Relaxed surfaces of CaF2 (Pnma)

Miller indices refer to the conventional cell with roughly a = 5.9 Å, b = 3.6 Å, c = 7.0 Å. A slab's termination, or an adsorbate's site, needn't be the most stable one. Unless it was free, the lattice is the bulk crystal's, which may come from another functional.

A (111) slab (16 Ca and 32 F atoms), relaxed in r2SCAN:
48
Lattice="6.9153 0 0 1.8359 7.6116 0 0 0 26.0222" pbc="T T F"
F 7.15 5.914 7.356
F 2.449 2.694 7.747
F 4.216 4.631 7.863
Ca 1.897 4.871 8.31
Ca 0.981 1.33 8.641
Ca 5.533 6.226 8.788
F 6.845 3.354 8.903
F 3.108 6.742 8.895
F 5.713 0.826 9.05
Ca 4.432 2.748 9.085
F 3.104 0.859 9.622
F 7.53 5.784 10.077
F 2.497 3.714 10.397
F 5.035 4.651 10.365
F 0.716 1.634 10.817
Ca 7.053 3.835 11.247
Ca 6.022 0.047 11.307
F 4.937 2.07 11.493
Ca 2.679 1.281 11.881
F 5.746 6.968 11.9
Ca 3.56 5.057 12.009
F 2.989 7.206 12.341
F 1.32 5.147 12.703
F 5.593 4.46 12.928
F 3.158 3.152 13.094
F 7.431 2.464 13.319
F 5.762 0.406 13.682
Ca 5.191 2.554 14.013
F 3.006 0.643 14.122
Ca 6.072 6.331 14.141
F 3.814 5.542 14.53
Ca 2.73 7.565 14.715
Ca 1.698 3.776 14.775
F 8.035 5.978 15.205
F 6.254 3.897 15.625
F 3.716 2.961 15.657
F 1.221 1.827 15.946
F 5.647 6.752 16.4
Ca 4.319 4.864 16.937
F 3.038 6.786 16.972
F 5.644 0.87 17.127
F 1.906 4.257 17.119
Ca 3.219 1.385 17.234
Ca 7.77 6.281 17.381
Ca 6.854 2.741 17.713
F 4.535 2.98 18.159
F 6.302 4.918 18.275
F 1.602 1.697 18.666

A (102) slab (16 Ca and 32 F atoms), relaxed in r2SCAN:
48
Lattice="3.5631 0 0 0 13.7519 0 0 0 27.0708" pbc="T T F"
F 2.672 9.312 7.653
F 0.891 3.877 8.122
F 0.891 12.008 8.115
F 0.891 1.123 8.505
Ca 0.891 9.855 8.731
Ca 2.672 2.619 8.944
Ca 2.672 13.002 9.137
Ca 0.891 5.823 9.281
F 2.672 7.197 9.447
F 2.672 4.631 9.978
F 2.672 10.88 10.099
F 2.672 1.078 10.602
F 0.891 12.865 10.626
F 0.891 8.928 10.903
F 0.891 3.032 11.128
F 0.891 6.176 11.471
Ca 2.672 7.776 11.811
Ca 0.891 11.106 12.036
Ca 0.891 0.87 12.061
Ca 2.672 4.136 12.226
F 2.672 12.729 12.677
F 2.672 9.88 12.759
F 2.672 2.049 13.243
F 2.672 6.113 13.429
F 0.891 4.104 13.642
F 0.891 8.168 13.828
F 0.891 0.337 14.312
F 0.891 11.24 14.393
Ca 0.891 6.081 14.845
Ca 2.672 9.347 15.009
Ca 2.672 12.863 15.035
Ca 0.891 2.441 15.26
F 2.672 4.041 15.599
F 2.672 7.185 15.942
F 2.672 1.289 16.168
F 2.672 11.104 16.445
F 0.891 9.139 16.469
F 0.891 13.09 16.972
F 0.891 5.586 17.093
F 0.891 3.02 17.623
Ca 2.672 4.394 17.79
Ca 0.891 10.967 17.934
Ca 0.891 7.598 18.127
Ca 2.672 0.362 18.339
F 2.672 9.094 18.566
F 2.672 6.34 18.949
F 2.672 11.961 18.955
F 0.891 0.905 19.418

A (112) slab (20 Ca and 40 F atoms), relaxed in r2SCAN:
60
Lattice="6.9153 0 0 -3.2436 9.2689 0 0 0 25.4816" pbc="T T F"
F 1.983 0.919 6.644
F 2.366 4.259 7.443
Ca 3.816 0.215 7.643
Ca 0.978 2.585 7.703
F 5.564 1.848 7.862
F -0.053 7.389 7.988
F 4.104 6.005 8.228
F 2.491 8.388 8.199
F -0.22 4.325 8.609
Ca 4.38 3.803 8.675
Ca 1.876 6.181 8.693
F 3.012 1.982 8.772
Ca -1.554 7.083 9.664
F 0.655 2.11 9.872
Ca 6.064 0.435 10.008
F 0.619 9.069 10.135
F 2.366 4.262 10.287
F 4.997 5.04 10.485
F 0.421 6.304 10.499
F 3.009 7.066 10.607
F 4.968 2.353 10.736
F -2.027 9.016 10.799
Ca 2.64 1.615 10.98
Ca 0.09 4.062 11.028
Ca 3.522 5.216 12.139
F 5.749 0.145 12.191
Ca 1.005 7.665 12.243
F 0.613 2.155 12.598
F 3.165 3.047 12.638
F -1.246 6.96 12.61
F -1.329 4.209 12.843
F 3.082 0.297 12.871
F 1.223 5.102 12.884
Ca -2.412 8.861 13.239
Ca 5.229 2.04 13.343
F 3.002 7.112 13.29
Ca 1.746 3.194 14.453
Ca -0.804 5.642 14.502
F 3.783 4.904 14.746
F 0.619 7.51 14.683
F 5.742 0.19 14.874
F 1.415 0.953 14.982
F 3.754 2.217 14.997
F -0.53 2.995 15.194
F -2.026 7.456 15.347
Ca 2.687 6.822 15.474
F 1.181 5.147 15.609
Ca 3.39 0.174 15.818
F -1.176 5.275 16.709
Ca -0.04 1.076 16.788
Ca 4.372 3.454 16.806
F 2.056 2.932 16.872
F 4.648 1.252 17.254
F 3.017 8.137 17.283
F -1.354 9.137 17.494
F 3.187 5.409 17.62
Ca 0.858 4.671 17.778
Ca -1.981 7.042 17.838
F -0.53 2.997 18.039
F -0.147 6.338 18.838

A (310) slab (24 Ca and 48 F atoms), relaxed in r2SCAN:
72
Lattice="6.9722 0 0 0 12.2223 0 0 0 25.3949" pbc="T T F"
F 0.47 11.162 7.29
F 3.541 0.25 7.603
Ca 2.482 10.57 7.792
F 5.645 2.093 7.967
F 2.162 8.409 8.317
Ca 5.829 12.193 8.389
Ca 0.981 6.285 8.659
F 6.533 8.02 8.69
F 4.473 10.056 8.755
F 1.396 3.918 8.926
F 3.119 5.966 8.933
Ca 2.805 1.821 9.081
Ca 4.426 7.674 9.431
F 0.656 1.151 9.491
F 6.044 5.574 9.613
F 4.134 3.389 9.747
Ca 6.357 3.178 9.785
F 2.115 11.087 9.908
F 4.459 0.648 10.248
Ca 0.825 9.146 10.309
F 6.45 10.988 10.284
F 1.227 6.889 10.844
F 3.041 8.799 10.836
Ca 2.809 4.687 10.937
Ca 4.291 10.681 11.068
F 2.291 2.257 11.384
F 4.106 6.5 11.384
F 5.873 8.498 11.388
F 0.54 4.335 11.463
Ca 0.801 0.101 11.619
F 6.424 1.929 11.858
Ca 6.258 6.151 11.99
F 4.624 3.998 12.273
F 2.945 11.987 12.314
Ca 4.233 1.691 12.523
F 1.135 9.944 12.515
Ca 2.74 7.658 12.872
F 5.837 11.627 12.88
F 2.348 5.351 13.122
F 4.027 9.584 13.081
Ca 0.715 3.198 13.405
F 0.548 7.42 13.537
Ca 6.171 9.248 13.776
F 6.432 5.014 13.932
F 1.1 0.851 14.007
F 2.866 2.849 14.011
F 4.682 7.091 14.011
Ca 2.681 10.889 14.327
Ca 4.163 4.661 14.458
F 3.931 0.55 14.559
F 5.745 2.459 14.551
Ca 6.148 0.202 15.086
F 2.513 8.7 15.147
F 0.522 10.583 15.11
F 4.857 10.483 15.487
F 2.838 5.959 15.648
Ca 0.615 6.171 15.609
F 0.928 3.774 15.782
F 6.316 8.197 15.904
Ca 2.546 1.675 15.964
Ca 4.167 7.527 16.314
F 3.853 3.383 16.461
F 5.576 5.431 16.469
F 2.499 11.515 16.64
F 0.44 1.329 16.705
Ca 5.991 3.063 16.736
Ca 1.143 9.378 17.006
F 4.811 0.94 17.078
F 1.327 7.255 17.428
Ca 4.49 11.001 17.603
F 3.431 9.099 17.792
F 6.502 10.409 18.105

A (301) slab (24 Ca and 48 F atoms), relaxed in r2SCAN:
72
Lattice="3.5631 0 0 0 21.74 0 0 0 26.9791" pbc="T T F"
F 0.891 1.636 6.661
F 2.672 20.345 7.281
Ca 2.672 0.808 7.479
F 2.672 17.716 7.929
F 0.891 7.82 8.071
Ca 0.891 19.246 8.301
F 2.672 4.55 8.441
Ca 2.672 6.782 8.745
F 0.891 21.667 9.046
F 2.672 2.06 9.381
F 2.672 14.058 9.363
Ca 0.891 3.673 9.682
Ca 2.672 16.26 9.669
F 0.891 17.551 9.837
F 0.891 5.95 9.951
F 2.672 11.383 9.951
F 2.672 19.639 10.137
Ca 0.891 12.882 10.379
Ca 2.672 0.168 10.741
F 2.672 7.654 11.082
F 0.891 15.154 11.191
F 2.672 4.465 11.259
F 0.891 2.177 11.545
Ca 2.672 9.859 11.597
F 2.672 17.21 11.735
F 0.891 20.972 11.764
F 0.891 11.083 11.855
Ca 0.891 18.684 11.86
Ca 0.891 6.393 12.114
F 2.672 13.104 12.234
Ca 2.672 15.297 12.941
F 2.672 0.701 13.026
Ca 2.672 2.966 12.991
F 0.891 8.556 13.11
F 2.672 19.53 13.232
F 0.891 4.438 13.256
F 2.672 10.594 13.723
F 0.891 17.242 13.747
F 2.672 6.476 13.869
Ca 0.891 12.065 13.988
F 0.891 14.331 13.953
Ca 0.891 21.474 14.039
F 0.891 1.928 14.745
Ca 2.672 8.639 14.865
F 2.672 3.949 15.124
Ca 2.672 18.088 15.119
F 2.672 15.799 15.215
F 0.891 19.562 15.244
Ca 0.891 5.173 15.382
F 2.672 12.855 15.434
F 0.891 10.567 15.72
F 2.672 21.618 15.788
F 0.891 7.378 15.898
Ca 0.891 14.864 16.238
Ca 2.672 2.15 16.6
F 0.891 17.133 16.842
F 0.891 3.649 17.029
F 2.672 9.082 17.028
F 2.672 19.221 17.142
Ca 2.672 11.359 17.297
Ca 0.891 20.512 17.31
F 0.891 0.974 17.616
F 0.891 12.971 17.598
F 2.672 15.105 17.933
Ca 0.891 8.25 18.234
F 0.891 10.482 18.538
Ca 2.672 17.525 18.678
F 2.672 7.212 18.908
F 0.891 19.056 19.05
Ca 0.891 14.224 19.5
F 0.891 16.427 19.698
F 2.672 13.395 20.318

A (301) slab (36 Ca and 72 F atoms), relaxed in r2SCAN:
108
Lattice="3.5631 0 0 0 21.74 0 0 0 32.6814" pbc="T T F"
F 0.891 1.731 6.806
F 2.672 20.411 7.336
Ca 2.672 0.865 7.583
F 2.672 17.784 7.95
F 0.891 7.758 8.023
Ca 0.891 19.307 8.345
F 2.672 4.493 8.487
Ca 2.672 6.743 8.737
F 0.891 21.693 9.134
F 2.672 14.107 9.297
F 2.672 2.064 9.503
Ca 0.891 3.664 9.741
Ca 2.672 16.299 9.662
F 2.672 11.426 9.847
F 0.891 5.918 9.95
F 0.891 17.589 9.851
F 2.672 19.666 10.213
Ca 0.891 12.907 10.278
Ca 2.672 0.197 10.856
F 2.672 7.665 10.98
F 0.891 15.176 11.147
F 2.672 4.505 11.346
Ca 2.672 9.852 11.479
F 0.891 2.222 11.649
F 0.891 11.106 11.734
F 2.672 17.228 11.744
Ca 0.891 18.695 11.881
F 0.891 20.979 11.852
Ca 0.891 6.384 12.12
F 2.672 13.116 12.176
F 0.891 8.641 12.935
Ca 2.672 15.305 12.918
F 2.672 0.729 13.131
Ca 2.672 3.031 13.088
F 2.672 19.526 13.305
F 0.891 4.476 13.413
F 2.672 10.625 13.625
F 2.672 6.56 13.723
Ca 0.891 12.071 13.835
F 0.891 17.236 13.757
F 0.891 14.325 13.886
Ca 0.891 21.398 14.134
Ca 2.672 8.664 14.72
F 0.891 1.888 14.873
Ca 2.672 18.05 15.144
F 2.672 15.758 15.208
F 2.672 3.91 15.294
F 2.672 12.833 15.293
F 0.891 19.466 15.387
Ca 0.891 5.289 15.579
F 0.891 7.604 15.623
F 0.891 10.543 15.674
F 2.672 21.486 15.74
Ca 0.891 14.702 16.192
Ca 2.672 1.946 16.49
F 0.891 16.901 16.942
F 2.672 6.105 17.007
F 2.672 9.043 17.058
Ca 2.672 11.359 17.102
F 2.672 18.922 17.295
F 0.891 3.814 17.388
F 0.891 12.738 17.387
F 0.891 0.89 17.473
Ca 0.891 20.338 17.538
F 2.672 14.759 17.808
Ca 0.891 7.984 17.961
Ca 2.672 16.99 18.548
F 2.672 2.323 18.796
Ca 2.672 4.577 18.846
F 2.672 21.151 18.924
F 0.891 10.087 18.958
F 0.891 6.023 19.056
F 2.672 12.172 19.268
F 0.891 18.861 19.377
Ca 0.891 13.617 19.593
F 0.891 15.918 19.551
F 2.672 8.007 19.747
Ca 0.891 1.343 19.764
F 0.891 3.532 20.505
Ca 2.672 10.264 20.561
F 2.672 17.409 20.83
Ca 2.672 19.693 20.8
F 2.672 5.541 20.947
F 0.891 21.159 20.938
F 2.672 14.425 21.032
Ca 0.891 6.795 21.202
F 0.891 12.143 21.335
F 2.672 1.471 21.534
F 0.891 8.983 21.701
Ca 0.891 16.45 21.825
Ca 2.672 3.74 22.403
F 0.891 18.722 22.468
F 2.672 10.73 22.732
F 0.891 5.222 22.834
F 2.672 20.798 22.831
Ca 2.672 12.984 22.94
Ca 0.891 0.349 23.02
F 0.891 14.584 23.178
F 0.891 2.541 23.385
F 2.672 16.695 23.547
Ca 0.891 9.905 23.945
F 0.891 12.155 24.194
Ca 2.672 19.081 24.336
F 2.672 8.89 24.658
F 0.891 20.603 24.731
Ca 0.891 15.782 25.099
F 0.891 17.977 25.346
F 2.672 14.916 25.876
